Relaxed surfaces of PdPt3Bi4 (P-3m1)

Miller indices refer to the conventional cell with roughly a = 4.3 Å, c = 11.0 Å. A slab's termination, or an adsorbate's site, needn't be the most stable one. Unless it was free, the lattice is the bulk crystal's, which may come from another functional.

A (11-20) slab (20 Bi, 5 Pd and 15 Pt atoms), relaxed in PBEsol:
40
Lattice="7.514 0 0 0 11.0377 0 0 0 23.1364" pbc="T T F"
Bi 6.146 1.413 7.249
Bi 1.36 4.136 7.191
Bi 6.154 6.902 7.191
Bi 1.368 9.625 7.249
Pd 3.757 0 7.536
Pt 3.757 5.519 7.529
Pt 3.765 2.774 7.568
Pt 3.749 8.264 7.568
Pd 0 0 9.328
Pt 0.007 2.762 9.317
Pt 0 5.519 9.288
Pt 7.507 8.275 9.317
Bi 2.419 1.38 9.462
Bi 5.094 4.154 9.478
Bi 2.42 6.884 9.478
Bi 5.095 9.657 9.462
Pd 3.757 0 11.568
Bi 6.299 1.402 11.568
Pt 3.74 2.76 11.568
Bi 1.204 4.137 11.568
Pt 3.757 5.519 11.568
Bi 6.31 6.901 11.568
Pt 3.774 8.278 11.568
Bi 1.215 9.636 11.568
Bi 2.419 1.38 13.675
Bi 5.094 4.154 13.659
Bi 2.42 6.884 13.659
Bi 5.095 9.657 13.675
Pd 0 0 13.809
Pt 0.007 2.762 13.82
Pt 0 5.519 13.848
Pt 7.507 8.275 13.82
Pd 3.757 0 15.601
Pt 3.765 2.774 15.569
Pt 3.757 5.519 15.607
Pt 3.749 8.264 15.569
Bi 6.146 1.413 15.888
Bi 1.36 4.136 15.945
Bi 6.154 6.902 15.945
Bi 1.368 9.625 15.888

A (10-10) slab (12 Bi, 3 Pd and 9 Pt atoms), relaxed in PBEsol:
24
Lattice="4.3382 0 0 0 11.0377 0 0 0 24.4786" pbc="T T F"
Bi 0 4.13 7.387
Bi 0 9.616 7.426
Pt 2.169 5.53 8.538
Pd 2.169 -0.001 8.551
Pt 2.169 2.774 8.572
Pt 2.169 8.278 8.553
Bi 0 1.379 9.663
Bi 0 6.891 9.676
Bi 2.169 4.138 11.024
Bi 2.169 9.643 11.031
Pd 0 0 12.239
Pt 0 2.758 12.24
Pt 0 5.519 12.239
Pt 0 8.28 12.239
Bi 2.169 1.394 13.447
Bi 2.169 6.9 13.455
Bi 0 4.147 14.802
Bi 0 9.659 14.816
Pd 2.169 0.001 15.927
Pt 2.169 2.759 15.926
Pt 2.169 5.507 15.941
Pt 2.169 8.264 15.907
Bi 0 1.421 17.052
Bi 0 6.907 17.091

A (10-11) slab (24 Bi, 6 Pd and 18 Pt atoms), relaxed in PBEsol:
48
Lattice="8.6764 0 0 2.1691 11.6596 0 0 0 25.1298" pbc="T T F"
Bi 2.147 4.29 7.594
Bi 6.544 4.296 7.594
Pt 8.69 2.585 8.312
Pt 4.345 2.703 8.343
Bi 2.343 0.855 8.605
Bi 6.358 0.868 8.58
Bi 2.181 9.276 9.021
Pt 4.331 5.292 9.149
Pt 8.683 5.251 9.118
Bi 6.471 9.381 9.104
Pd 8.684 0.272 9.855
Pt 8.67 7.813 9.873
Pt 4.324 7.823 9.998
Pd 8.597 10.443 10.646
Bi 2.161 6.167 10.688
Bi 6.509 6.173 10.666
Pd 4.374 10.425 10.745
Bi 4.33 3.075 11.002
Bi 8.683 3.109 10.97
Pt 6.501 1.371 11.534
Pt 2.172 1.364 11.568
Bi 6.507 11.306 12.318
Bi 2.15 11.254 12.498
Pt 2.165 4.011 12.576
Pt 6.512 4.017 12.554
Bi 8.695 8.433 12.632
Bi 4.338 8.382 12.812
Pt 2.176 6.657 13.595
Pt 6.504 6.664 13.562
Bi 4.346 4.952 14.128
Bi 8.67 4.919 14.16
Bi 6.516 1.86 14.441
Pd 6.472 9.263 14.384
Bi 2.168 1.854 14.464
Pd 2.249 9.245 14.484
Pt 4.352 0.205 15.132
Pt 8.683 0.215 15.257
Pd 8.669 7.756 15.275
Pt 4.345 2.736 15.981
Pt 8.67 2.777 16.012
Bi 4.374 10.306 16.026
Bi 8.665 10.412 16.108
Bi 6.333 7.172 16.525
Bi 2.318 7.16 16.55
Pt 4.331 5.324 16.787
Pt 8.662 5.442 16.818
Bi 2.133 3.732 17.536
Bi 6.529 3.738 17.536

A (11-21) slab (40 Bi, 10 Pd and 30 Pt atoms), relaxed in PBEsol:
80
Lattice="11.8596 0 0 -4.7607 14.254 0 0 0 25.102" pbc="T T F"
Bi -2.237 12.448 7.383
Bi -0.52 5.467 7.761
Bi 3.051 3.631 7.961
Bi 0.745 10.767 7.974
Pt 2.603 0.888 8.123
Pt 0.168 8.04 8.229
Bi 2.385 14.195 8.445
Bi 4.766 6.987 8.493
Pt 5.11 1.814 8.556
Pt 2.719 8.86 8.621
Bi 5.567 12.324 8.875
Bi 8.08 5.365 8.975
Pt 7.66 2.599 9.101
Pt 5.275 9.621 9.147
Pd -3.81 13.243 9.35
Bi 0.341 1.619 9.523
Pd 10.171 3.608 9.471
Pd 7.84 10.53 9.458
Bi -2.057 8.551 9.62
Pt 0.99 4.323 9.803
Pt -1.383 11.326 9.804
Bi -0.812 14.159 10.218
Pt 3.583 5.145 10.312
Bi 1.528 7.04 10.3
Pt 1.22 12.274 10.292
Bi 5.631 3.295 10.765
Bi 3.247 10.396 10.821
Pt 3.718 13.236 10.772
Pt 6.07 6.103 10.895
Bi 9.054 1.677 11.246
Bi 6.658 8.798 11.327
Pd 6.31 13.875 11.446
Pd 8.681 6.71 11.461
Bi -1.021 4.966 11.796
Bi -3.4 12.003 11.841
Pt 1.717 0.669 11.907
Pt -0.674 7.829 12.022
Bi 2.256 3.415 12.23
Bi -0.14 10.57 12.265
Pt 4.35 1.44 12.517
Pt 1.955 8.588 12.585
Bi 1.685 13.712 12.837
Bi 4.05 6.613 12.872
Pt 6.979 2.199 13.08
Pt 4.588 9.359 13.195
Bi 7.326 5.062 13.306
Bi 4.944 12.278 13.261
Pd 9.484 3.318 13.641
Pd 7.094 10.407 13.656
Bi -0.352 1.229 13.775
Bi -2.749 8.351 13.856
Pt 0.236 3.925 14.207
Bi 0.674 6.733 14.337
Pt -2.173 11.046 14.33
Bi -1.703 13.886 14.281
Bi 4.778 2.988 14.802
Pt 2.722 4.883 14.79
Pt 0.325 12.008 14.81
Bi 2.357 10.123 14.884
Pt 5.315 5.705 15.299
Pt 2.928 12.956 15.298
Bi 8.362 1.477 15.482
Pd 7.994 6.42 15.631
Bi 5.965 8.409 15.579
Pd 5.564 13.752 15.644
Pd 5.354 11.039 15.752
Pt 1.03 0.407 15.955
Pt -1.355 7.429 16.001
Bi 10.085 4.662 16.127
Bi 7.837 11.958 16.227
Pt 3.587 1.168 16.481
Pt 1.196 8.214 16.546
Bi 1.539 3.041 16.609
Bi -0.84 10.087 16.656
Pt 6.137 1.988 16.873
Pt 3.702 9.14 16.979
Bi 3.255 6.397 17.141
Bi 0.799 13.515 17.128
Bi 6.826 4.561 17.341
Bi 3.782 11.834 17.719
